Relaxed structures: P42/mnm CoGa3(100) on Fm-3m Cu(100)

2 cells of CoGa3(100) on 13 of Cu(100), with [01-1] along [015]; the film is strained by +4.5% and +1.3% in the plane and −1.7% along its normal. The learned potential PET-MAD placed the film on the substrate, for up to three pairs of terminations. DFT then relaxed up to 6 Å on each side of the interface, with the rest of the substrate held and the rest of the film rigid, and the same atoms of each slab alone.

The interface (16 Co, 91 Cu and 48 Ga atoms), relaxed in r2SCAN+rVV10:
155
Lattice="-7.5718 -5.0479 0 5.0479 -7.5718 0 0 0 38.4" pbc="T T F"
Cu -2.524 -10.097 7.454
Cu 0 -10.097 7.454
Cu -5.048 -7.573 7.454
Cu -2.524 -7.573 7.454
Cu 0 -7.573 7.454
Cu 2.524 -7.573 7.454
Cu -5.048 -5.049 7.454
Cu -2.524 -5.049 7.454
Cu 0 -5.049 7.454
Cu 2.524 -5.049 7.454
Cu -2.524 -2.525 7.454
Cu 0 -2.525 7.454
Cu 0 -0.001 7.454
Cu -1.263 -11.359 9.172
Cu -3.787 -8.835 9.172
Cu -1.263 -8.835 9.172
Cu 1.261 -8.835 9.172
Cu -6.31 -6.311 9.172
Cu -3.787 -6.311 9.172
Cu -1.263 -6.311 9.172
Cu 1.261 -6.311 9.172
Cu 3.785 -6.311 9.172
Cu -3.787 -3.787 9.172
Cu -1.263 -3.787 9.172
Cu 1.261 -3.787 9.172
Cu -1.263 -1.263 9.172
Cu -2.523 -10.095 10.949
Cu 0.001 -10.095 10.949
Cu -5.047 -7.571 10.949
Cu -2.523 -7.571 10.949
Cu 0.001 -7.571 10.949
Cu 2.525 -7.571 10.949
Cu -7.571 -5.047 10.949
Cu -5.047 -5.047 10.949
Cu -2.523 -5.047 10.949
Cu 0.001 -5.047 10.949
Cu 2.525 -5.047 10.949
Cu -2.523 -2.523 10.949
Cu 0.001 -2.523 10.949
Cu -1.262 -11.358 12.703
Cu -3.786 -8.834 12.703
Cu -1.262 -8.834 12.703
Cu 1.262 -8.834 12.703
Cu -6.31 -6.31 12.703
Cu -3.786 -6.31 12.703
Cu -1.262 -6.31 12.703
Cu 1.262 -6.31 12.703
Cu 3.786 -6.31 12.703
Cu -3.786 -3.786 12.703
Cu -1.262 -3.786 12.703
Cu 1.262 -3.786 12.703
Cu -1.262 -1.262 12.703
Cu -2.515 -10.087 14.462
Cu 0.018 -10.071 14.47
Cu -5.039 -7.595 14.459
Cu -2.503 -7.584 14.458
Cu 0.008 -7.574 14.509
Cu 2.52 -7.574 14.484
Cu -0.012 -5.06 14.49
Cu 2.518 -5.054 14.467
Cu -7.566 -5.044 14.477
Cu -5.031 -5.042 14.494
Cu -2.517 -5.043 14.471
Cu -2.524 -2.51 14.461
Cu -0.02 -2.533 14.452
Cu -1.213 -11.284 16.203
Cu -3.781 -8.871 16.244
Cu -6.325 -6.376 16.177
Cu -3.736 -6.373 16.188
Cu 3.806 -6.287 16.223
Cu 1.229 -3.793 16.229
Cu 1.288 -8.858 16.302
Cu -1.283 -8.831 16.288
Cu -1.293 -6.304 16.275
Cu 1.284 -6.303 16.262
Cu -3.722 -3.739 16.255
Cu -1.293 -3.747 16.257
Cu -1.279 -1.258 16.253
Cu -4.979 -5.111 17.742
Cu -7.459 -5.007 17.834
Cu 0.004 -7.558 17.915
Cu -5.138 -7.65 17.994
Cu -0.054 -4.955 17.987
Cu 2.524 -5.042 17.997
Cu -2.493 -10.155 18.135
Cu -2.683 -7.664 18.108
Cu 2.677 -7.486 18.084
Cu -2.531 -5.034 18.125
Cu -0.049 -2.483 18.085
Cu 0.021 -10.133 18.154
Cu -2.495 -2.497 18.218
Co -5.88 -4.282 19.733
Ga 1.238 -8.452 19.757
Ga -1.268 -6.723 19.764
Ga -4.335 -6.202 19.766
Co 1.095 -6.056 19.762
Ga -0.039 -0.836 19.984
Ga -0.92 -3.94 20.131
Ga 2.635 -4.329 20.325
Ga -3.75 -3.473 20.499
Ga -2.122 -10.134 20.596
Co -1.928 -1.81 20.811
Co -3.13 -7.902 20.851
Ga 3.063 -6.867 21.215
Ga 0.398 -6.444 21.848
Ga -2.684 -5.844 21.887
Ga -5.94 -5.011 21.852
Co -3.585 -9.99 22.597
Ga 1.651 -9.061 22.648
Ga -4.721 -7.783 22.615
Co -2.309 -3.697 22.645
Ga -0.392 -2.121 22.569
Ga -1.668 -8.393 22.664
Ga -2.316 -11.578 23.839
Co 0.225 -7.582 23.845
Co -6.131 -6.285 23.801
Ga -0.883 -5.213 23.837
Ga 2.224 -5.936 23.855
Ga -4.176 -4.597 23.853
Ga -0.227 -9.716 24.753
Ga -3.379 -9.087 24.757
Ga 1.035 -3.407 24.753
Ga -2.117 -2.777 24.757
Ga 1.703 -7.864 25.682
Ga -1.315 -7.19 25.668
Ga -4.607 -6.602 25.682
Co 0.609 -5.56 25.688
Co -5.701 -4.298 25.688
Ga -0.053 -0.88 25.668
Ga -2.054 -10.36 26.888
Co -3.178 -8.099 26.861
Ga 2.482 -4.711 26.884
Ga -0.792 -4.05 26.888
Ga -3.828 -3.449 26.884
Co -1.916 -1.789 26.861
Ga 0.411 -6.581 27.728
Ga -5.899 -5.319 27.728
Ga 3.555 -7.208 27.81
Ga -2.755 -5.946 27.81
Co -3.585 -10.113 28.703
Co -2.323 -3.803 28.703
Ga 1.667 -9.08 28.817
Ga -1.725 -8.395 28.809
Ga -4.643 -7.818 28.817
Ga -0.463 -2.085 28.809
Co 0.222 -7.479 29.755
Co -6.088 -6.217 29.755
Ga -2.087 -11.64 29.915
Ga 2.013 -5.893 29.921
Ga -0.825 -5.331 29.915
Ga -4.297 -4.631 29.921
Ga -0.207 -9.584 30.75
Ga 1.055 -3.275 30.75
Ga -3.394 -9.22 31.038
Ga -2.132 -2.91 31.038

The strained slab of P42/mnm CoGa3(100) alone (16 Co and 48 Ga atoms), relaxed in r2SCAN+rVV10:
64
Lattice="-7.5718 -5.0479 0 5.0479 -7.5718 0 0 0 25.6" pbc="T T F"
Ga 1.831 -7.743 7.12
Ga -1.306 -7.114 7.126
Ga -4.478 -6.481 7.12
Ga -0.044 -0.804 7.126
Co 0.596 -5.766 7.194
Co -5.714 -4.504 7.194
Ga -2.042 -10.224 7.889
Ga 2.576 -4.585 7.889
Ga -0.78 -3.914 7.889
Ga -3.734 -3.323 7.889
Co -3.136 -8.018 8.247
Co -1.874 -1.708 8.247
Ga 3.602 -7.103 9.226
Ga -2.708 -5.841 9.226
Ga 0.47 -6.423 9.286
Ga -5.839 -5.162 9.286
Co -3.541 -10.015 10.067
Ga 1.631 -9.079 10.061
Ga -1.638 -8.422 10.063
Ga -4.679 -7.817 10.061
Co -2.279 -3.705 10.067
Ga -0.377 -2.113 10.063
Ga -2.164 -11.536 11.285
Co 0.233 -7.57 11.269
Co -6.077 -6.308 11.269
Ga 2.196 -5.863 11.307
Ga -0.902 -5.226 11.285
Ga -4.114 -4.601 11.307
Ga -0.196 -9.705 12.19
Ga -3.348 -9.076 12.194
Ga 1.066 -3.395 12.19
Ga -2.086 -2.766 12.194
Ga 1.734 -7.853 13.12
Ga -1.284 -7.178 13.106
Ga -4.576 -6.591 13.12
Co 0.64 -5.549 13.126
Co -5.67 -4.287 13.126
Ga -0.022 -0.869 13.106
Ga -2.023 -10.348 14.326
Co -3.147 -8.088 14.298
Ga 2.513 -4.699 14.321
Ga -0.761 -4.039 14.326
Ga -3.797 -3.438 14.321
Co -1.885 -1.778 14.298
Ga 3.586 -7.197 15.248
Ga 0.442 -6.569 15.166
Ga -2.724 -5.935 15.248
Ga -5.868 -5.307 15.166
Co -3.554 -10.101 16.141
Co -2.292 -3.792 16.141
Ga -1.694 -8.383 16.247
Ga -0.432 -2.074 16.247
Ga 1.698 -9.069 16.255
Ga -4.612 -7.807 16.255
Co 0.253 -7.468 17.192
Co -6.057 -6.206 17.192
Ga -2.056 -11.629 17.352
Ga 2.044 -5.881 17.359
Ga -0.794 -5.319 17.352
Ga -4.266 -4.62 17.359
Ga -0.176 -9.573 18.187
Ga 1.086 -3.263 18.187
Ga -3.363 -9.209 18.476
Ga -2.101 -2.899 18.476

The interface (16 Co, 91 Cu and 48 Ga atoms), relaxed in r2SCAN+rVV10:
155
Lattice="-7.5718 -5.0479 0 5.0479 -7.5718 0 0 0 36" pbc="T T F"
Cu -2.524 -10.097 6.552
Cu 0 -10.097 6.552
Cu -5.048 -7.573 6.552
Cu -2.524 -7.573 6.552
Cu 0 -7.573 6.552
Cu 2.524 -7.573 6.552
Cu -5.048 -5.049 6.552
Cu -2.524 -5.049 6.552
Cu 0 -5.049 6.552
Cu 2.524 -5.049 6.552
Cu -2.524 -2.525 6.552
Cu 0 -2.525 6.552
Cu 0 -0.001 6.552
Cu -1.263 -11.359 8.27
Cu -3.787 -8.835 8.27
Cu -1.263 -8.835 8.27
Cu 1.261 -8.835 8.27
Cu -6.31 -6.311 8.27
Cu -3.787 -6.311 8.27
Cu -1.263 -6.311 8.27
Cu 1.261 -6.311 8.27
Cu 3.785 -6.311 8.27
Cu -3.787 -3.787 8.27
Cu -1.263 -3.787 8.27
Cu 1.261 -3.787 8.27
Cu -1.263 -1.263 8.27
Cu -2.523 -10.095 10.048
Cu 0.001 -10.095 10.048
Cu -5.047 -7.571 10.048
Cu -2.523 -7.571 10.048
Cu 0.001 -7.571 10.048
Cu 2.525 -7.571 10.048
Cu -7.571 -5.047 10.048
Cu -5.047 -5.047 10.048
Cu -2.523 -5.047 10.048
Cu 0.001 -5.047 10.048
Cu 2.525 -5.047 10.048
Cu -2.523 -2.523 10.048
Cu 0.001 -2.523 10.048
Cu -1.262 -11.358 11.802
Cu -3.786 -8.834 11.802
Cu -1.262 -8.834 11.802
Cu 1.262 -8.834 11.802
Cu -6.31 -6.31 11.802
Cu -3.786 -6.31 11.802
Cu -1.262 -6.31 11.802
Cu 1.262 -6.31 11.802
Cu 3.786 -6.31 11.802
Cu -3.786 -3.786 11.802
Cu -1.262 -3.786 11.802
Cu 1.262 -3.786 11.802
Cu -1.262 -1.262 11.802
Cu -2.535 -2.527 13.541
Cu -2.526 -10.087 13.587
Cu -0.022 -10.104 13.567
Cu -5.031 -7.56 13.603
Cu -2.539 -7.564 13.594
Cu -0.016 -7.571 13.556
Cu 2.538 -7.564 13.554
Cu -5.048 -5.065 13.594
Cu -2.553 -5.067 13.58
Cu 0.002 -5.04 13.556
Cu 2.553 -5.034 13.586
Cu 0.021 -2.514 13.563
Cu 0.003 -0.006 13.569
Cu -1.267 -11.385 15.348
Cu -1.276 -8.832 15.348
Cu 1.247 -8.831 15.275
Cu -1.254 -6.294 15.329
Cu 1.263 -6.3 15.277
Cu 3.824 -6.316 15.347
Cu -3.809 -3.767 15.333
Cu -1.277 -3.782 15.257
Cu 1.285 -3.774 15.327
Cu -1.279 -1.294 15.311
Cu -3.762 -8.803 15.42
Cu -6.314 -6.313 15.39
Cu -3.812 -6.304 15.46
Cu 2.489 -7.601 16.969
Cu 0.016 -10.019 17.084
Cu 0.068 -7.536 17.109
Cu 2.514 -5.063 17.072
Cu 0.064 -5.033 17.076
Cu -2.445 -4.922 17.07
Cu -0.142 -2.635 17.052
Cu -2.428 -10.223 17.198
Cu -2.401 -7.519 17.156
Cu -5.082 -4.927 17.217
Cu -2.624 -2.457 17.164
Cu -0.047 -0.166 17.197
Cu -5.227 -7.574 17.317
Ga -3.578 -8.859 18.81
Ga 3.484 -6.488 18.797
Ga -3.702 -6.108 18.772
Ga -0.884 -8.845 19.064
Ga -1.752 -3.614 19.11
Ga -1.444 -11.778 19.189
Ga -0.439 -6.033 19.155
Ga 0.609 -2.076 19.217
Co 1.633 -4.394 19.311
Co -4.292 -3.203 19.342
Ga 2.169 -8.928 20.033
Co -2.192 -7.175 20.426
Co 4.378 -7.979 20.492
Ga -4.709 -8.159 20.879
Ga 2.316 -5.903 20.939
Ga -3.52 -4.786 20.9
Ga 0.076 -4.085 21.103
Ga -0.387 -10.436 21.373
Ga 0.023 -7.559 21.403
Ga -6.212 -5.951 21.537
Ga -3.044 -11.618 22.339
Ga -2.478 -8.517 22.331
Co 2.239 -7.777 22.346
Ga -1.175 -2.017 22.291
Co -4.089 -6.528 22.429
Ga -1.667 -5.703 22.422
Co -1.521 -10.289 23.523
Ga 1.312 -5.875 23.493
Co -0.344 -3.964 23.47
Ga 1.898 -2.897 23.512
Ga 0.726 -9.142 23.557
Ga -4.962 -4.653 23.574
Ga -3.718 -9.869 24.462
Ga 3.222 -7.972 24.466
Ga -3.087 -6.71 24.466
Ga -2.456 -3.559 24.462
Ga -1.871 -11.845 25.36
Ga -1.28 -8.778 25.382
Ga -0.609 -5.535 25.36
Co 1.711 -4.391 25.363
Co -4.599 -3.129 25.363
Ga -0.018 -2.468 25.382
Ga 1.981 -9.326 26.58
Ga -4.329 -8.064 26.58
Co -2.127 -6.906 26.565
Ga 2.6 -6.25 26.583
Ga -3.71 -4.988 26.583
Co -0.865 -0.596 26.565
Ga -0.616 -10.495 27.383
Ga 0.646 -4.185 27.383
Ga -0.009 -7.324 27.469
Ga -6.319 -6.062 27.469
Co 2.186 -7.769 28.374
Co -4.124 -6.507 28.374
Ga -2.535 -8.389 28.756
Ga 4.37 -6.642 28.758
Ga -1.94 -5.38 28.758
Ga -1.273 -2.08 28.756
Co -1.327 -10.349 29.435
Co -0.065 -4.039 29.435
Ga 0.652 -9.123 29.526
Ga -5.658 -7.861 29.526
Ga 1.296 -5.931 29.532
Ga -5.014 -4.67 29.532

The strained slab of P42/mnm CoGa3(100) alone (16 Co and 48 Ga atoms), relaxed in r2SCAN+rVV10:
64
Lattice="-7.5718 -5.0479 0 5.0479 -7.5718 0 0 0 25.6" pbc="T T F"
Ga -5.24 -7.637 7.095
Ga -3.114 -6.235 7.334
Ga -2.574 -3.697 7.523
Ga -3.729 -10.009 7.693
Ga -1.155 -8.898 8.317
Ga -0.458 -5.47 8.346
Ga -0.208 -2.569 8.28
Ga -1.746 -11.775 8.378
Co 1.636 -4.342 8.458
Co -4.645 -3.107 8.554
Ga 2.083 -9.183 9.213
Ga 2.488 -6.378 9.398
Co -2.017 -6.919 9.489
Ga -4.257 -8.049 9.582
Ga -3.797 -4.984 9.638
Co -0.786 -0.564 9.568
Ga -6.232 -6.134 10.43
Ga 0.072 -7.408 10.511
Ga 0.75 -4.117 10.526
Ga -0.513 -10.461 10.573
Ga -3.066 -11.67 11.376
Ga -2.412 -8.417 11.392
Co 2.247 -7.774 11.39
Co -4.075 -6.5 11.441
Ga -1.761 -5.458 11.387
Ga -1.179 -2.09 11.365
Co -1.573 -10.286 12.619
Ga 0.728 -9.133 12.623
Ga -5.615 -7.839 12.648
Ga 1.376 -5.891 12.574
Ga -4.982 -4.668 12.623
Co -0.333 -3.968 12.571
Ga -3.726 -9.856 13.521
Ga 3.214 -7.959 13.526
Ga -3.095 -6.697 13.526
Ga -2.464 -3.546 13.521
Ga -1.879 -11.831 14.42
Ga -1.288 -8.765 14.442
Ga -0.617 -5.521 14.42
Co 1.703 -4.378 14.423
Co -4.607 -3.116 14.423
Ga -0.026 -2.455 14.442
Ga 1.973 -9.313 15.639
Ga -4.337 -8.051 15.639
Co -2.135 -6.892 15.625
Ga 2.592 -6.237 15.643
Ga -3.718 -4.975 15.643
Co -0.873 -0.582 15.625
Ga -0.624 -10.482 16.443
Ga 0.638 -4.172 16.443
Ga -0.017 -7.311 16.529
Ga -6.327 -6.049 16.529
Co 2.178 -7.756 17.433
Co -4.132 -6.494 17.433
Ga -2.543 -8.376 17.816
Ga 4.362 -6.628 17.818
Ga -1.948 -5.366 17.818
Ga -1.281 -2.066 17.816
Co -1.335 -10.336 18.495
Co -0.073 -4.026 18.495
Ga 0.644 -9.109 18.586
Ga -5.666 -7.847 18.586
Ga 1.288 -5.918 18.591
Ga -5.022 -4.656 18.591

The interface (16 Co, 91 Cu and 48 Ga atoms), relaxed in r2SCAN+rVV10:
155
Lattice="-7.5718 -5.0479 0 5.0479 -7.5718 0 0 0 38.4" pbc="T T F"
Cu -2.524 -10.097 7.406
Cu 0 -10.097 7.406
Cu -5.048 -7.573 7.406
Cu -2.524 -7.573 7.406
Cu 0 -7.573 7.406
Cu 2.524 -7.573 7.406
Cu -5.048 -5.049 7.406
Cu -2.524 -5.049 7.406
Cu 0 -5.049 7.406
Cu 2.524 -5.049 7.406
Cu -2.524 -2.525 7.406
Cu 0 -2.525 7.406
Cu 0 -0.001 7.406
Cu -1.263 -11.359 9.124
Cu -3.787 -8.835 9.124
Cu -1.263 -8.835 9.124
Cu 1.261 -8.835 9.124
Cu -6.31 -6.311 9.124
Cu -3.787 -6.311 9.124
Cu -1.263 -6.311 9.124
Cu 1.261 -6.311 9.124
Cu 3.785 -6.311 9.124
Cu -3.787 -3.787 9.124
Cu -1.263 -3.787 9.124
Cu 1.261 -3.787 9.124
Cu -1.263 -1.263 9.124
Cu -2.523 -10.095 10.902
Cu 0.001 -10.095 10.902
Cu -5.047 -7.571 10.902
Cu -2.523 -7.571 10.902
Cu 0.001 -7.571 10.902
Cu 2.525 -7.571 10.902
Cu -7.571 -5.047 10.902
Cu -5.047 -5.047 10.902
Cu -2.523 -5.047 10.902
Cu 0.001 -5.047 10.902
Cu 2.525 -5.047 10.902
Cu -2.523 -2.523 10.902
Cu 0.001 -2.523 10.902
Cu -1.262 -11.358 12.656
Cu -3.786 -8.834 12.656
Cu -1.262 -8.834 12.656
Cu 1.262 -8.834 12.656
Cu -6.31 -6.31 12.656
Cu -3.786 -6.31 12.656
Cu -1.262 -6.31 12.656
Cu 1.262 -6.31 12.656
Cu 3.786 -6.31 12.656
Cu -3.786 -3.786 12.656
Cu -1.262 -3.786 12.656
Cu 1.262 -3.786 12.656
Cu -1.262 -1.262 12.656
Cu -2.549 -10.105 14.446
Cu 0.004 -10.093 14.422
Cu -5.032 -7.588 14.449
Cu 0.012 -7.576 14.411
Cu 2.536 -7.561 14.409
Cu 5.044 -7.566 14.438
Cu -5.053 -5.069 14.436
Cu -2.556 -5.074 14.441
Cu 0.019 -5.063 14.421
Cu 2.538 -5.054 14.428
Cu -2.534 -2.503 14.411
Cu 0.019 -2.513 14.414
Cu -2.558 -7.576 14.45
Cu -1.258 -8.846 16.145
Cu -1.238 -6.341 16.134
Cu -1.267 -3.768 16.086
Cu -1.268 -11.357 16.173
Cu 1.285 -8.768 16.205
Cu -6.291 -6.344 16.202
Cu 1.316 -6.338 16.222
Cu -3.809 -3.771 16.172
Cu 1.284 -3.829 16.183
Cu -1.272 -1.247 16.177
Cu -3.813 -8.882 16.283
Cu -3.86 -6.323 16.316
Cu 3.745 -6.316 16.265
Cu -0.017 -5.074 17.835
Cu -2.454 -4.96 17.838
Cu -0.001 -10 17.884
Cu -2.444 -7.628 17.856
Cu -0.037 -2.599 17.884
Cu -2.524 -2.523 17.907
Cu 0.038 -0.091 17.877
Cu -2.506 -10.18 18.048
Cu -5.229 -7.745 18.125
Cu 0.037 -7.495 18.076
Cu -5.167 -4.822 18.096
Cu 2.643 -7.602 18.227
Cu 2.469 -5.117 18.192
Ga -3.808 -6.269 19.292
Ga 1.176 -8.962 19.701
Ga -1.237 -5.824 19.878
Co 0.609 -4.155 19.942
Ga -3.094 -11.761 19.955
Ga -2.059 -8.68 19.997
Ga -1.074 -2.414 19.992
Co -0.888 -10.727 20.067
Ga 1.67 -6.264 20.419
Ga -5.243 -7.988 20.907
Co 3.062 -8.18 21.185
Ga -4.856 -4.957 21.199
Co -3.019 -6.917 21.351
Ga 0.686 -10.012 21.855
Ga 0.276 -1.059 22.02
Ga -1.963 -10.531 22.071
Ga -0.25 -4.228 22.053
Ga -0.889 -7.297 22.171
Ga 3.227 -6.631 22.977
Co -5.173 -6.547 23.044
Ga -2.94 -5.257 23.011
Ga -3.505 -8.414 23.076
Co 1.141 -7.881 23.103
Ga -2.125 -2.112 23.059
Co -2.742 -10.365 24.214
Ga -0.454 -9.235 24.222
Ga 0.319 -5.93 24.198
Ga -6.045 -4.657 24.193
Co -1.329 -4.022 24.212
Ga 0.89 -2.883 24.212
Ga 2.12 -8.012 25.169
Ga -4.19 -6.75 25.169
Ga 2.751 -4.861 25.165
Ga -3.558 -3.599 25.165
Ga -2.961 -11.886 26.059
Co -0.664 -10.739 26.067
Ga -2.372 -8.82 26.08
Ga -1.699 -5.577 26.059
Co 0.598 -4.429 26.067
Ga -1.11 -2.51 26.08
Ga 0.843 -9.352 27.276
Co 3.101 -8.21 27.27
Ga -5.467 -8.09 27.276
Co -3.209 -6.948 27.27
Ga 1.454 -6.292 27.279
Ga -4.856 -5.03 27.279
Ga -1.729 -10.528 28.107
Ga -0.467 -4.218 28.107
Ga -1.071 -7.377 28.213
Ga 0.191 -1.067 28.213
Co 1.077 -7.809 29.062
Co -5.233 -6.547 29.062
Ga -3.544 -8.359 29.296
Ga 3.331 -6.784 29.292
Ga -2.979 -5.522 29.292
Ga -2.282 -2.049 29.296
Co -2.577 -10.36 30.153
Co -1.315 -4.05 30.153
Ga -0.398 -9.296 30.277
Ga 0.286 -5.874 30.275
Ga -6.024 -4.612 30.275
Ga 0.864 -2.986 30.277
Ga 2.844 -4.884 31.071
Ga -3.466 -3.622 31.071

The strained slab of P42/mnm CoGa3(100) alone (16 Co and 48 Ga atoms), relaxed in r2SCAN+rVV10:
64
Lattice="-7.5718 -5.0479 0 5.0479 -7.5718 0 0 0 25.6" pbc="T T F"
Ga 2.664 -4.815 6.879
Ga -2.824 -11.739 7.497
Ga 1.279 -9.176 7.635
Ga -2.375 -8.878 7.569
Ga -1.477 -5.622 7.632
Ga -0.799 -2.525 7.658
Co -0.678 -10.59 7.841
Co 0.524 -4.424 7.762
Ga -4.562 -5.11 8.095
Ga -5.414 -7.904 8.615
Ga 1.45 -6.497 8.571
Co 3.264 -8.222 8.705
Co -3.092 -6.913 8.776
Ga -0.942 -7.554 9.622
Ga 0.421 -0.899 9.649
Ga -1.955 -10.523 9.722
Ga 0.678 -10.423 9.792
Ga -0.304 -4.332 9.825
Ga -3.012 -5.242 10.523
Ga -3.495 -8.403 10.645
Co 1.183 -7.905 10.635
Ga 3.346 -6.721 10.623
Ga -2.032 -2.105 10.606
Co -5.128 -6.592 10.665
Ga 0.28 -6.023 11.848
Ga -5.948 -4.606 11.751
Ga 0.912 -2.908 11.825
Co -2.724 -10.345 11.866
Ga -0.441 -9.154 11.895
Co -1.352 -4.05 11.863
Ga 2.128 -8.024 12.783
Ga -4.181 -6.762 12.783
Ga 2.76 -4.873 12.779
Ga -3.55 -3.611 12.779
Ga -2.953 -11.899 13.673
Co -0.656 -10.751 13.68
Ga -2.363 -8.832 13.693
Ga -1.691 -5.589 13.673
Co 0.606 -4.441 13.68
Ga -1.101 -2.522 13.693
Ga 0.852 -9.364 14.89
Co 3.11 -8.222 14.884
Ga -5.458 -8.102 14.89
Co -3.2 -6.96 14.884
Ga 1.462 -6.304 14.893
Ga -4.848 -5.042 14.893
Ga -1.721 -10.54 15.721
Ga -0.459 -4.23 15.721
Ga -1.063 -7.389 15.826
Ga 0.199 -1.079 15.826
Co 1.085 -7.822 16.676
Co -5.224 -6.56 16.676
Ga -3.535 -8.371 16.909
Ga 3.339 -6.796 16.906
Ga -2.97 -5.534 16.906
Ga -2.274 -2.062 16.909
Co -2.569 -10.372 17.767
Co -1.307 -4.062 17.767
Ga -0.389 -9.308 17.89
Ga 0.295 -5.887 17.889
Ga -6.015 -4.625 17.889
Ga 0.873 -2.999 17.89
Ga 2.852 -4.896 18.684
Ga -3.458 -3.634 18.684
